Relaxed structures from a DFT study of these cases:
- the reaction Si(nPr)(OMe)3 → Si(nPr)(OMe)2* + OMe* (Si(nPr)(OMe)3 = trimethoxy(propyl)silane) on bare Mo(110)
- the reaction Si(nPr)(OMe)3 → SiC5H13O2* + CH2O* + H* (in which further bonds part too; Si(nPr)(OMe)3 = trimethoxy(propyl)silane) on bare Mo(110)
- trimethoxy(propyl)silane adsorbed on bare Mo(110)

They can include metastable forms and reference structures, such as a clean host or a free molecule. Learned potentials proposed many of the starting structures, and made any amorphous part.

A slab (C6H16Mo64O3Si), relaxed in r2SCAN+rVV10 with the first 32 atoms held:
90
Lattice="10.8912 0 0 -3.6304 10.2683 0 0 0 30" pbc="T T F"
Mo 0.908 1.284 6
Mo 3.63 1.284 6
Mo 6.353 1.284 6
Mo 9.076 1.284 6
Mo 0 3.851 6
Mo 2.723 3.851 6
Mo 5.446 3.851 6
Mo 8.168 3.851 6
Mo -0.908 6.418 6
Mo 1.815 6.418 6
Mo 4.538 6.418 6
Mo 7.261 6.418 6
Mo -1.815 8.985 6
Mo 0.908 8.985 6
Mo 3.63 8.985 6
Mo 6.353 8.985 6
Mo 0 0 8.223
Mo 2.723 0 8.223
Mo 5.446 0 8.223
Mo 8.168 0 8.223
Mo -0.908 2.567 8.223
Mo 1.815 2.567 8.223
Mo 4.538 2.567 8.223
Mo 7.261 2.567 8.223
Mo -1.815 5.134 8.223
Mo 0.908 5.134 8.223
Mo 3.63 5.134 8.223
Mo 6.353 5.134 8.223
Mo -2.723 7.701 8.223
Mo 0 7.701 8.223
Mo 2.723 7.701 8.223
Mo 5.446 7.701 8.223
Mo 0.908 1.282 10.447
Mo 3.629 1.285 10.445
Mo 4.538 6.416 10.448
Mo 7.26 6.42 10.449
Mo 0.905 8.985 10.449
Mo 6.352 1.281 10.459
Mo 9.076 1.286 10.458
Mo 5.446 3.85 10.452
Mo 0.002 3.851 10.45
Mo 2.71 3.86 10.455
Mo 8.166 3.853 10.454
Mo -0.894 6.411 10.463
Mo 1.8 6.425 10.462
Mo -1.802 8.974 10.457
Mo 3.631 8.981 10.456
Mo 6.352 8.987 10.452
Mo 2.721 0.015 12.569
Mo 5.462 0.022 12.571
Mo 8.176 0.003 12.602
Mo 9.967 2.544 12.573
Mo 1.818 2.551 12.569
Mo 4.54 2.574 12.59
Mo 7.254 2.568 12.601
Mo 3.644 5.142 12.569
Mo 6.346 5.133 12.59
Mo 9.05 5.111 12.567
Mo 2.75 7.723 12.564
Mo 5.45 7.703 12.592
Mo 8.153 7.697 12.572
Mo 7.257 10.265 12.592
Mo 0.907 5.12 12.671
Mo 0.003 7.715 12.672
O 0.881 5.149 14.976
O 0.116 7.695 14.962
H 2.074 3.502 15.294
H -0.907 9.457 15.341
H 8.831 5.082 15.384
H 8.17 7.507 15.411
H 0.876 9.565 15.401
H 0.321 3.197 15.454
C 1.129 3.9 15.672
C 0.009 8.957 15.667
H 6.424 5.757 15.762
Si 0.008 6.281 15.836
C -1.722 5.754 16.19
C 8.164 6.904 16.333
C 6.75 6.403 16.583
H 6.042 7.233 16.648
H 1.204 4.085 16.746
H -0.02 8.78 16.744
H 2.789 6.111 16.771
H 2.353 7.83 16.771
H -1.714 5.14 17.099
H -2.42 7.578 17.14
O 0.794 6.517 17.244
C 2.179 6.871 17.269
H 6.694 5.825 17.509
H 2.482 6.95 18.312

A slab (C6H16Mo64O3Si), relaxed in r2SCAN+rVV10 with the first 32 atoms held:
90
Lattice="10.8912 0 0 -3.6304 10.2683 0 0 0 30" pbc="T T F"
Mo 0.908 1.284 6
Mo 3.63 1.284 6
Mo 6.353 1.284 6
Mo 9.076 1.284 6
Mo 0 3.851 6
Mo 2.723 3.851 6
Mo 5.446 3.851 6
Mo 8.168 3.851 6
Mo -0.908 6.418 6
Mo 1.815 6.418 6
Mo 4.538 6.418 6
Mo 7.261 6.418 6
Mo -1.815 8.985 6
Mo 0.908 8.985 6
Mo 3.63 8.985 6
Mo 6.353 8.985 6
Mo 0 0 8.223
Mo 2.723 0 8.223
Mo 5.446 0 8.223
Mo 8.168 0 8.223
Mo -0.908 2.567 8.223
Mo 1.815 2.567 8.223
Mo 4.538 2.567 8.223
Mo 7.261 2.567 8.223
Mo -1.815 5.134 8.223
Mo 0.908 5.134 8.223
Mo 3.63 5.134 8.223
Mo 6.353 5.134 8.223
Mo -2.723 7.701 8.223
Mo 0 7.701 8.223
Mo 2.723 7.701 8.223
Mo 5.446 7.701 8.223
Mo 0.902 1.272 10.437
Mo -0.898 6.409 10.449
Mo 4.548 6.425 10.441
Mo 0.91 8.982 10.435
Mo 3.626 1.295 10.457
Mo 6.348 1.294 10.452
Mo 9.076 1.287 10.461
Mo 0.01 3.831 10.451
Mo 8.169 3.85 10.452
Mo 2.72 3.854 10.482
Mo 5.439 3.858 10.462
Mo 1.824 6.406 10.451
Mo 7.263 6.42 10.451
Mo -1.815 8.983 10.451
Mo 3.633 8.983 10.455
Mo 6.351 8.985 10.46
Mo -0.932 10.229 12.528
Mo -0.001 0.006 12.591
Mo 8.166 0.009 12.597
Mo -0.896 2.551 12.595
Mo 7.235 2.568 12.595
Mo 6.366 5.135 12.58
Mo 9.052 5.121 12.562
Mo 3.663 5.193 12.65
Mo 0.002 7.703 12.557
Mo 2.734 7.734 12.553
Mo 5.472 7.723 12.582
Mo 8.156 7.697 12.59
Mo 1.822 10.258 12.572
Mo 4.555 2.518 12.651
Mo 1.811 2.582 12.68
Mo 0.888 5.149 12.673
O 3.306 2.488 14.493
O 0.878 5.347 14.812
Si 2.022 3.982 14.861
O 3.402 5.029 14.894
H 4.48 0.919 15.167
H 2.721 0.659 15.326
H 0.098 7.18 15.29
C 3.527 1.398 15.409
H 5.257 5.696 15.429
H 1.861 7.025 15.549
C 0.898 6.508 15.626
H 4.995 3.961 15.717
C 4.533 4.951 15.768
H 3.571 1.782 16.43
H 1.369 2.22 16.476
C 1.426 3.311 16.525
H 0.383 3.646 16.575
H 0.704 6.226 16.666
H 4.225 5.179 16.789
H 3.173 3.37 17.817
C 2.138 3.727 17.818
H 2.203 4.818 17.879
H 1.374 2.1 19.029
C 1.426 3.191 19.055
H 0.401 3.567 19.104
H 1.938 3.484 19.974

A slab (C6H16Mo64O3Si), relaxed in r2SCAN+rVV10 with the first 32 atoms held:
90
Lattice="10.8912 0 0 -3.6304 10.2683 0 0 0 30" pbc="T T F"
Mo 0.908 1.284 6
Mo 3.63 1.284 6
Mo 6.353 1.284 6
Mo 9.076 1.284 6
Mo 0 3.851 6
Mo 2.723 3.851 6
Mo 5.446 3.851 6
Mo 8.168 3.851 6
Mo -0.908 6.418 6
Mo 1.815 6.418 6
Mo 4.538 6.418 6
Mo 7.261 6.418 6
Mo -1.815 8.985 6
Mo 0.908 8.985 6
Mo 3.63 8.985 6
Mo 6.353 8.985 6
Mo 0 0 8.223
Mo 2.723 0 8.223
Mo 5.446 0 8.223
Mo 8.168 0 8.223
Mo -0.908 2.567 8.223
Mo 1.815 2.567 8.223
Mo 4.538 2.567 8.223
Mo 7.261 2.567 8.223
Mo -1.815 5.134 8.223
Mo 0.908 5.134 8.223
Mo 3.63 5.134 8.223
Mo 6.353 5.134 8.223
Mo -2.723 7.701 8.223
Mo 0 7.701 8.223
Mo 2.723 7.701 8.223
Mo 5.446 7.701 8.223
Mo 0.907 1.283 10.445
Mo 0.002 3.85 10.447
Mo 4.537 6.418 10.447
Mo 3.632 8.985 10.446
Mo 3.627 1.283 10.456
Mo 6.352 1.283 10.46
Mo 9.074 1.283 10.451
Mo 2.726 3.85 10.45
Mo 5.447 3.853 10.458
Mo 8.172 3.852 10.457
Mo -0.92 6.428 10.466
Mo 1.8 6.426 10.457
Mo 7.262 6.419 10.453
Mo -1.803 8.974 10.462
Mo 0.908 8.981 10.452
Mo 6.367 8.976 10.454
Mo 0.003 0.015 12.567
Mo 2.735 0.035 12.564
Mo 5.462 0.023 12.575
Mo 8.172 0.004 12.591
Mo -0.902 2.551 12.58
Mo 1.814 2.574 12.591
Mo 4.536 2.575 12.603
Mo 7.26 2.557 12.599
Mo 0.914 5.12 12.563
Mo 3.628 5.131 12.594
Mo 6.333 5.111 12.573
Mo 9.062 5.102 12.577
Mo 2.735 7.706 12.57
Mo 5.431 7.699 12.569
Mo 0.011 7.708 12.674
Mo 8.159 7.7 12.668
O -2.702 7.67 14.991
O -0.065 7.803 15.002
H 6.204 8.191 15.206
H 8.816 4.858 15.275
H -0.325 4.892 15.389
H 1.863 7.165 15.415
H 1.629 8.937 15.374
H 6.578 6.477 15.558
C 6.919 7.508 15.673
C 1.198 7.986 15.695
H 2.923 0.2 15.92
H 1.155 0.123 16.048
H 9.681 2.663 15.987
C -1.238 4.825 15.995
Si -1.381 7.623 16.003
C -1.539 10.221 16.589
C 9.622 3.483 16.708
H 7.026 7.769 16.73
H 1.039 7.997 16.777
C -1.321 6.034 16.935
O -1.45 8.864 17.044
H 8.698 3.363 17.278
H -0.428 3.39 17.4
H 2.13 0.601 17.463
H -0.465 6.042 17.619
H 8.683 5.962 17.574

A slab (C6H16Mo64O3Si), relaxed in r2SCAN+rVV10 with the first 32 atoms held:
90
Lattice="10.8912 0 0 -3.6304 10.2683 0 0 0 30" pbc="T T F"
Mo 0.908 1.284 6
Mo 3.63 1.284 6
Mo 6.353 1.284 6
Mo 9.076 1.284 6
Mo 0 3.851 6
Mo 2.723 3.851 6
Mo 5.446 3.851 6
Mo 8.168 3.851 6
Mo -0.908 6.418 6
Mo 1.815 6.418 6
Mo 4.538 6.418 6
Mo 7.261 6.418 6
Mo -1.815 8.985 6
Mo 0.908 8.985 6
Mo 3.63 8.985 6
Mo 6.353 8.985 6
Mo 0 0 8.223
Mo 2.723 0 8.223
Mo 5.446 0 8.223
Mo 8.168 0 8.223
Mo -0.908 2.567 8.223
Mo 1.815 2.567 8.223
Mo 4.538 2.567 8.223
Mo 7.261 2.567 8.223
Mo -1.815 5.134 8.223
Mo 0.908 5.134 8.223
Mo 3.63 5.134 8.223
Mo 6.353 5.134 8.223
Mo -2.723 7.701 8.223
Mo 0 7.701 8.223
Mo 2.723 7.701 8.223
Mo 5.446 7.701 8.223
Mo 6.351 1.275 10.45
Mo 2.729 3.849 10.443
Mo 5.455 3.849 10.446
Mo -0.905 6.428 10.444
Mo 3.628 8.982 10.448
Mo 0.896 1.285 10.454
Mo 3.63 1.284 10.457
Mo 9.08 1.281 10.456
Mo -0.012 3.851 10.461
Mo 8.168 3.855 10.476
Mo 1.815 6.415 10.454
Mo 4.549 6.411 10.453
Mo 7.275 6.414 10.452
Mo -1.82 8.985 10.461
Mo 0.905 8.989 10.462
Mo 6.353 8.986 10.454
Mo 0.933 5.16 12.536
Mo 10.877 0.024 12.601
Mo 7.212 2.508 12.587
Mo 1.816 2.557 12.578
Mo 4.505 2.565 12.572
Mo 3.632 5.126 12.558
Mo -2.704 7.696 12.589
Mo -0.012 7.696 12.592
Mo 2.721 7.712 12.581
Mo 5.444 7.729 12.563
Mo 1.807 10.235 12.583
Mo 4.549 10.249 12.577
Mo -0.921 10.267 12.592
Mo -0.863 2.567 12.657
Mo 6.378 5.147 12.693
Mo 9.041 5.123 12.681
O 9.537 3.817 14.434
H 7.45 1.89 14.696
H 0.657 3.94 14.943
Si 7.598 4.432 14.885
O 5.958 5.149 14.853
H 5.049 2.675 15.142
H 4.628 6.655 15.257
C -0.329 4.029 15.421
H 5.775 0.277 15.456
C 7.185 2.673 15.46
C 5.586 6.285 15.635
H 6.339 7.077 15.558
C 5.762 2.389 15.934
H -0.445 5.018 15.863
O 8.195 5.331 16.144
H 7.914 2.418 16.244
H -0.411 3.252 16.186
C 5.547 0.931 16.308
H 4.514 0.737 16.603
H 5.474 5.989 16.681
H 5.509 3.039 16.779
H 6.205 0.632 17.128
C 8.035 5.012 17.511
H 7.132 4.423 17.703
H 8.897 4.445 17.88
H 7.966 5.943 18.078

A slab (C6H16Mo64O3Si), relaxed in r2SCAN+rVV10 with the first 32 atoms held:
90
Lattice="10.8912 0 0 -3.6304 10.2683 0 0 0 30" pbc="T T F"
Mo 0.908 1.284 6
Mo 3.63 1.284 6
Mo 6.353 1.284 6
Mo 9.076 1.284 6
Mo 0 3.851 6
Mo 2.723 3.851 6
Mo 5.446 3.851 6
Mo 8.168 3.851 6
Mo -0.908 6.418 6
Mo 1.815 6.418 6
Mo 4.538 6.418 6
Mo 7.261 6.418 6
Mo -1.815 8.985 6
Mo 0.908 8.985 6
Mo 3.63 8.985 6
Mo 6.353 8.985 6
Mo 0 0 8.223
Mo 2.723 0 8.223
Mo 5.446 0 8.223
Mo 8.168 0 8.223
Mo -0.908 2.567 8.223
Mo 1.815 2.567 8.223
Mo 4.538 2.567 8.223
Mo 7.261 2.567 8.223
Mo -1.815 5.134 8.223
Mo 0.908 5.134 8.223
Mo 3.63 5.134 8.223
Mo 6.353 5.134 8.223
Mo -2.723 7.701 8.223
Mo 0 7.701 8.223
Mo 2.723 7.701 8.223
Mo 5.446 7.701 8.223
Mo 0.909 1.276 10.442
Mo 8.167 3.85 10.444
Mo -0.892 6.407 10.448
Mo 4.546 6.419 10.439
Mo 7.27 6.415 10.441
Mo -1.811 8.982 10.445
Mo 0.909 8.986 10.444
Mo 3.621 1.294 10.455
Mo 6.347 1.288 10.453
Mo 9.067 1.289 10.459
Mo 0.016 3.841 10.473
Mo 2.713 3.855 10.458
Mo 5.429 3.857 10.459
Mo 1.828 6.405 10.472
Mo 3.625 8.99 10.459
Mo 6.355 8.984 10.458
Mo 5.434 0.012 12.592
Mo 8.161 0.002 12.594
Mo 4.529 2.58 12.599
Mo 7.242 2.568 12.595
Mo 9.941 2.55 12.561
Mo 6.388 5.131 12.573
Mo 9.058 5.133 12.582
Mo -2.706 7.689 12.586
Mo -0.004 7.708 12.579
Mo 2.722 7.741 12.563
Mo 5.459 7.719 12.552
Mo -0.903 10.246 12.572
Mo 7.251 10.239 12.558
Mo 1.804 2.497 12.685
Mo 0.857 5.175 12.675
Mo 3.691 5.169 12.683
O 1.546 2.565 14.752
O 3.563 5.564 14.794
Si 2.596 4.031 14.896
O 1.138 4.98 14.946
H -0.463 2.896 15.186
H 4.958 6.995 15.239
H 0.146 1.222 15.403
H 5.541 5.322 15.421
C 0.388 2.281 15.522
H -0.077 6.512 15.536
C 4.68 5.987 15.567
H 1.659 6.91 15.555
C 0.921 6.132 15.766
H 3.239 2.331 16.535
C 3.374 3.416 16.508
H 4.456 3.576 16.457
H 0.581 2.502 16.575
H 4.41 6.016 16.625
H 0.971 5.846 16.819
C 2.845 4.018 17.819
H 2.952 5.107 17.814
H 1.77 3.83 17.914
C 3.565 3.449 19.036
H 4.636 3.66 18.983
H 3.446 2.365 19.084
H 3.183 3.874 19.966

A slab (C6H16Mo64O3Si), relaxed in r2SCAN+rVV10 with the first 32 atoms held:
90
Lattice="10.8912 0 0 -3.6304 10.2683 0 0 0 30" pbc="T T F"
Mo 0.908 1.284 6
Mo 3.63 1.284 6
Mo 6.353 1.284 6
Mo 9.076 1.284 6
Mo 0 3.851 6
Mo 2.723 3.851 6
Mo 5.446 3.851 6
Mo 8.168 3.851 6
Mo -0.908 6.418 6
Mo 1.815 6.418 6
Mo 4.538 6.418 6
Mo 7.261 6.418 6
Mo -1.815 8.985 6
Mo 0.908 8.985 6
Mo 3.63 8.985 6
Mo 6.353 8.985 6
Mo 0 0 8.223
Mo 2.723 0 8.223
Mo 5.446 0 8.223
Mo 8.168 0 8.223
Mo -0.908 2.567 8.223
Mo 1.815 2.567 8.223
Mo 4.538 2.567 8.223
Mo 7.261 2.567 8.223
Mo -1.815 5.134 8.223
Mo 0.908 5.134 8.223
Mo 3.63 5.134 8.223
Mo 6.353 5.134 8.223
Mo -2.723 7.701 8.223
Mo 0 7.701 8.223
Mo 2.723 7.701 8.223
Mo 5.446 7.701 8.223
Mo 3.631 1.285 10.446
Mo 6.355 1.284 10.448
Mo -0.001 3.852 10.449
Mo 5.44 3.854 10.448
Mo 7.258 6.417 10.448
Mo -1.818 8.988 10.447
Mo 3.63 8.984 10.448
Mo 0.91 1.287 10.459
Mo 9.078 1.282 10.459
Mo 8.167 3.848 10.45
Mo 2.707 3.864 10.462
Mo -0.896 6.408 10.458
Mo 1.826 6.409 10.461
Mo 4.523 6.428 10.462
Mo 0.922 8.976 10.459
Mo 6.352 8.982 10.459
Mo -0.031 7.719 12.539
Mo 2.717 0.002 12.588
Mo 5.449 0.012 12.567
Mo 8.175 0.018 12.579
Mo 4.547 2.548 12.558
Mo 1.803 2.554 12.573
Mo 7.266 2.567 12.588
Mo 9.974 2.558 12.586
Mo 3.608 5.147 12.633
Mo 6.369 5.137 12.564
Mo 9.056 5.129 12.569
Mo 5.461 7.716 12.576
Mo 8.162 7.706 12.592
Mo -3.62 10.265 12.6
Mo 0.899 5.127 12.698
Mo 2.733 7.703 12.694
H 4.342 4.645 14.538
O 0.858 5.393 14.93
O 2.55 7.639 14.94
H 5.039 2.423 15.373
H -1.136 5.368 15.446
Si 2.297 6.061 15.441
H 2.811 9.626 15.363
H 2.616 3.074 15.458
C 3.753 4.906 15.463
H 1.12 9.061 15.453
H -0.282 3.807 15.595
C 2.158 8.814 15.69
C -0.21 4.882 15.765
C 3.348 3.571 16.11
H 4.53 5.41 16.056
C 4.537 2.646 16.324
H 4.223 1.694 16.758
H 0.005 5.109 16.806
H 2.27 8.634 16.757
H 5.28 3.102 16.983
O 1.955 6.254 17.049
H 2.837 3.756 17.061
H 3.73 7.166 17.686
C 2.933 6.501 18.041
H 3.394 5.566 18.375
H 2.446 6.973 18.895

A slab (C6H16Mo64O3Si), relaxed in r2SCAN+rVV10 with the first 32 atoms held:
90
Lattice="10.8912 0 0 -3.6304 10.2683 0 0 0 30" pbc="T T F"
Mo 0.908 1.284 6
Mo 3.63 1.284 6
Mo 6.353 1.284 6
Mo 9.076 1.284 6
Mo 0 3.851 6
Mo 2.723 3.851 6
Mo 5.446 3.851 6
Mo 8.168 3.851 6
Mo -0.908 6.418 6
Mo 1.815 6.418 6
Mo 4.538 6.418 6
Mo 7.261 6.418 6
Mo -1.815 8.985 6
Mo 0.908 8.985 6
Mo 3.63 8.985 6
Mo 6.353 8.985 6
Mo 0 0 8.223
Mo 2.723 0 8.223
Mo 5.446 0 8.223
Mo 8.168 0 8.223
Mo -0.908 2.567 8.223
Mo 1.815 2.567 8.223
Mo 4.538 2.567 8.223
Mo 7.261 2.567 8.223
Mo -1.815 5.134 8.223
Mo 0.908 5.134 8.223
Mo 3.63 5.134 8.223
Mo 6.353 5.134 8.223
Mo -2.723 7.701 8.223
Mo 0 7.701 8.223
Mo 2.723 7.701 8.223
Mo 5.446 7.701 8.223
Mo 0.898 1.28 10.447
Mo 0.015 3.831 10.446
Mo 8.172 3.85 10.45
Mo 4.548 6.451 10.417
Mo -1.824 8.99 10.439
Mo 3.646 8.985 10.434
Mo 3.619 1.292 10.454
Mo 6.346 1.286 10.451
Mo 9.074 1.283 10.451
Mo 2.723 3.829 10.458
Mo 5.444 3.856 10.454
Mo -0.901 6.411 10.467
Mo 1.824 6.412 10.48
Mo 7.26 6.415 10.455
Mo 0.919 8.974 10.457
Mo 6.359 8.993 10.459
Mo 7.3 2.556 12.57
Mo 9.977 2.572 12.576
Mo 3.696 5.082 12.611
Mo 6.371 5.139 12.599
Mo 9.072 5.124 12.584
Mo 0.936 5.158 12.649
Mo -2.708 7.684 12.595
Mo 5.394 7.688 12.581
Mo -0.088 7.754 12.605
Mo -0.914 10.242 12.554
Mo 1.829 10.249 12.551
Mo 4.531 10.251 12.591
Mo 7.251 10.25 12.581
Mo 4.599 2.525 12.673
Mo 1.786 2.599 12.664
Mo 2.745 7.65 12.655
O 1.197 6.91 14.04
O 1.987 2.954 14.845
Si 3.437 3.901 14.823
O 4.585 2.596 14.879
H 5.375 0.834 15.546
H 6.164 4.792 15.493
C 1.06 7.106 15.451
H 3.594 0.894 15.555
H 0.743 8.135 15.637
C 4.507 1.468 15.746
H 0.973 1.442 15.801
H 0.307 6.413 15.836
C 1.16 2.51 15.922
H 0.206 3.045 15.881
H 4.405 6.54 15.861
H 2.026 6.928 15.926
C 3.561 4.671 16.547
C 6.029 5.279 16.467
H 6.757 6.091 16.524
C 4.606 5.791 16.637
H 4.534 1.804 16.787
H 2.569 5.045 16.821
H 1.653 2.7 16.877
H 6.278 4.537 17.232
H 3.801 3.888 17.278
H 4.515 6.305 17.6

A slab (C6H16Mo64O3Si), relaxed in r2SCAN+rVV10 with the first 32 atoms held:
90
Lattice="10.8912 0 0 -3.6304 10.2683 0 0 0 30" pbc="T T F"
Mo 0.908 1.284 6
Mo 3.63 1.284 6
Mo 6.353 1.284 6
Mo 9.076 1.284 6
Mo 0 3.851 6
Mo 2.723 3.851 6
Mo 5.446 3.851 6
Mo 8.168 3.851 6
Mo -0.908 6.418 6
Mo 1.815 6.418 6
Mo 4.538 6.418 6
Mo 7.261 6.418 6
Mo -1.815 8.985 6
Mo 0.908 8.985 6
Mo 3.63 8.985 6
Mo 6.353 8.985 6
Mo 0 0 8.223
Mo 2.723 0 8.223
Mo 5.446 0 8.223
Mo 8.168 0 8.223
Mo -0.908 2.567 8.223
Mo 1.815 2.567 8.223
Mo 4.538 2.567 8.223
Mo 7.261 2.567 8.223
Mo -1.815 5.134 8.223
Mo 0.908 5.134 8.223
Mo 3.63 5.134 8.223
Mo 6.353 5.134 8.223
Mo -2.723 7.701 8.223
Mo 0 7.701 8.223
Mo 2.723 7.701 8.223
Mo 5.446 7.701 8.223
Mo 0.892 1.251 10.42
Mo 5.427 3.869 10.446
Mo 8.165 3.851 10.45
Mo 4.548 6.425 10.445
Mo -1.822 8.991 10.448
Mo 0.9 8.986 10.446
Mo 3.637 8.983 10.443
Mo 3.619 1.282 10.473
Mo 6.335 1.3 10.465
Mo 9.072 1.287 10.45
Mo 0.003 3.847 10.452
Mo 2.737 3.859 10.473
Mo -0.9 6.415 10.453
Mo 1.828 6.409 10.458
Mo 7.265 6.422 10.452
Mo 6.344 8.976 10.455
Mo -0.004 0.019 12.592
Mo 8.174 0.011 12.587
Mo 1.747 2.61 12.623
Mo 7.266 2.572 12.571
Mo 9.945 2.583 12.591
Mo 9.033 5.146 12.577
Mo 6.354 5.152 12.572
Mo -2.701 7.716 12.589
Mo -0.01 7.715 12.558
Mo 2.731 7.719 12.554
Mo 5.458 7.722 12.58
Mo 1.844 10.221 12.58
Mo 2.732 0.012 12.654
Mo 3.66 5.119 12.677
Mo 0.838 5.172 12.67
Mo 4.556 2.555 12.771
H 1.406 0.966 13.672
C 4.344 0.834 14.383
H 5.208 0.212 14.746
O 4.537 2.173 14.707
H 3.419 0.419 14.845
Si 2.009 3.826 14.827
O 3.396 4.858 14.854
O 0.828 5.097 14.873
H -0.729 2.976 15.486
H -0.001 6.842 15.546
H 1.783 6.804 15.59
H 4.843 6.012 15.722
H 5.135 4.25 15.801
C 0.873 6.219 15.756
H 0.952 1.159 15.906
C 4.382 5.036 15.877
C -0.595 2.532 16.481
C 1.921 2.991 16.513
H 9.528 1.765 16.598
C 0.803 1.95 16.649
H 2.898 2.528 16.688
H 0.832 5.869 16.79
H 3.904 5 16.858
H -0.788 3.324 17.211
H 1.799 3.767 17.281
H 0.88 1.467 17.628

A slab (C6H16Mo64O3Si), relaxed in r2SCAN+rVV10 with the first 32 atoms held:
90
Lattice="10.8912 0 0 -3.6304 10.2683 0 0 0 30" pbc="T T F"
Mo 0.908 1.284 6
Mo 3.63 1.284 6
Mo 6.353 1.284 6
Mo 9.076 1.284 6
Mo 0 3.851 6
Mo 2.723 3.851 6
Mo 5.446 3.851 6
Mo 8.168 3.851 6
Mo -0.908 6.418 6
Mo 1.815 6.418 6
Mo 4.538 6.418 6
Mo 7.261 6.418 6
Mo -1.815 8.985 6
Mo 0.908 8.985 6
Mo 3.63 8.985 6
Mo 6.353 8.985 6
Mo 0 0 8.223
Mo 2.723 0 8.223
Mo 5.446 0 8.223
Mo 8.168 0 8.223
Mo -0.908 2.567 8.223
Mo 1.815 2.567 8.223
Mo 4.538 2.567 8.223
Mo 7.261 2.567 8.223
Mo -1.815 5.134 8.223
Mo 0.908 5.134 8.223
Mo 3.63 5.134 8.223
Mo 6.353 5.134 8.223
Mo -2.723 7.701 8.223
Mo 0 7.701 8.223
Mo 2.723 7.701 8.223
Mo 5.446 7.701 8.223
Mo -0.011 3.816 10.412
Mo 8.173 3.849 10.45
Mo 5.454 3.866 10.438
Mo 1.84 6.423 10.442
Mo 7.258 6.411 10.449
Mo -1.838 8.963 10.424
Mo 0.912 1.284 10.469
Mo 3.623 1.293 10.457
Mo 6.353 1.29 10.452
Mo 9.067 1.276 10.458
Mo 2.724 3.844 10.477
Mo -0.895 6.408 10.459
Mo 4.53 6.436 10.458
Mo 0.916 8.981 10.459
Mo 3.623 9.005 10.454
Mo 6.347 8.99 10.459
Mo 5.408 0.038 12.631
Mo 8.149 0.028 12.582
Mo 10.866 0.033 12.594
Mo -0.877 2.574 12.584
Mo 4.57 2.567 12.615
Mo 7.246 2.582 12.592
Mo -1.794 5.119 12.592
Mo 0.917 5.123 12.595
Mo 3.707 5.143 12.64
Mo 6.388 5.148 12.568
Mo -0.006 7.657 12.595
Mo 5.472 7.733 12.568
Mo 8.136 7.709 12.596
Mo -0.945 10.199 12.6
Mo 1.817 2.599 12.698
Mo 2.679 7.741 12.659
H -1.3 8.501 13.719
C 3.802 0.941 14.33
O 3.349 2.292 14.278
H 2.917 0.304 14.643
O 3.518 5.121 14.834
Si 1.933 5.779 14.789
O 2.319 7.478 14.831
H 4.538 0.802 15.132
H 5.307 5.729 15.673
H 2.95 9.226 15.692
H 4.913 3.997 15.822
H -0.871 5.609 15.773
C 4.504 5.008 15.857
H 4.057 7.86 15.912
C 3.005 8.155 15.89
C 1.159 5.413 16.463
H -0.228 7.075 16.466
H 1.132 4.321 16.559
C -0.254 5.986 16.598
H 4.049 5.191 16.832
H 2.526 7.925 16.844
H 1.794 5.781 17.28
C -0.911 5.641 17.927
H -1.924 6.046 17.986
H -0.973 4.558 18.057
H -0.339 6.043 18.768

A slab (C6H16Mo64O3Si), relaxed in r2SCAN+rVV10 with the first 32 atoms held:
90
Lattice="10.8912 0 0 -3.6304 10.2683 0 0 0 30" pbc="T T F"
Mo 0.908 1.284 6
Mo 3.63 1.284 6
Mo 6.353 1.284 6
Mo 9.076 1.284 6
Mo 0 3.851 6
Mo 2.723 3.851 6
Mo 5.446 3.851 6
Mo 8.168 3.851 6
Mo -0.908 6.418 6
Mo 1.815 6.418 6
Mo 4.538 6.418 6
Mo 7.261 6.418 6
Mo -1.815 8.985 6
Mo 0.908 8.985 6
Mo 3.63 8.985 6
Mo 6.353 8.985 6
Mo 0 0 8.223
Mo 2.723 0 8.223
Mo 5.446 0 8.223
Mo 8.168 0 8.223
Mo -0.908 2.567 8.223
Mo 1.815 2.567 8.223
Mo 4.538 2.567 8.223
Mo 7.261 2.567 8.223
Mo -1.815 5.134 8.223
Mo 0.908 5.134 8.223
Mo 3.63 5.134 8.223
Mo 6.353 5.134 8.223
Mo -2.723 7.701 8.223
Mo 0 7.701 8.223
Mo 2.723 7.701 8.223
Mo 5.446 7.701 8.223
Mo 0.904 1.275 10.439
Mo -0.903 6.412 10.446
Mo 4.548 6.423 10.441
Mo -1.817 8.984 10.45
Mo 0.911 8.978 10.434
Mo 3.622 1.296 10.461
Mo 6.35 1.291 10.453
Mo 9.077 1.288 10.461
Mo 0.01 3.832 10.455
Mo 8.167 3.85 10.452
Mo 2.725 3.852 10.487
Mo 5.441 3.86 10.457
Mo 1.827 6.404 10.451
Mo 7.262 6.424 10.451
Mo 3.635 8.982 10.453
Mo 6.351 8.986 10.46
Mo 0 7.704 12.549
Mo -0.929 10.233 12.534
Mo 8.171 0.008 12.599
Mo 10.886 0.007 12.591
Mo 4.566 2.511 12.649
Mo -0.89 2.553 12.601
Mo 7.234 2.57 12.594
Mo 6.359 5.135 12.583
Mo 9.042 5.124 12.56
Mo 0.874 5.156 12.642
Mo 2.739 7.729 12.554
Mo 5.469 7.718 12.587
Mo 8.153 7.695 12.589
Mo 1.842 10.253 12.565
Mo 1.809 2.588 12.709
Mo 3.664 5.182 12.664
O 3.299 2.346 14.426
H 3.67 0.304 14.701
O 0.791 5.331 14.826
Si 1.922 3.997 14.869
O 3.353 4.958 14.881
C 3.386 1.21 15.279
H 0.02 7.173 15.278
H -1.013 3.529 15.428
H 1.794 7.036 15.471
C 0.838 6.518 15.604
H 4.961 3.958 15.74
H 5.072 5.733 15.67
H 2.435 1.025 15.777
C 4.402 4.892 15.852
H 4.182 1.365 16.016
H 0.437 1.608 16.065
C -0.966 3.169 16.462
H 9.078 2.496 16.607
C 1.585 3.368 16.615
C 0.351 2.46 16.749
H 0.687 6.272 16.66
H 3.979 4.963 16.857
H 2.469 2.868 17.016
H -1.102 4.038 17.112
H 1.437 4.258 17.241
H 0.324 2.044 17.762
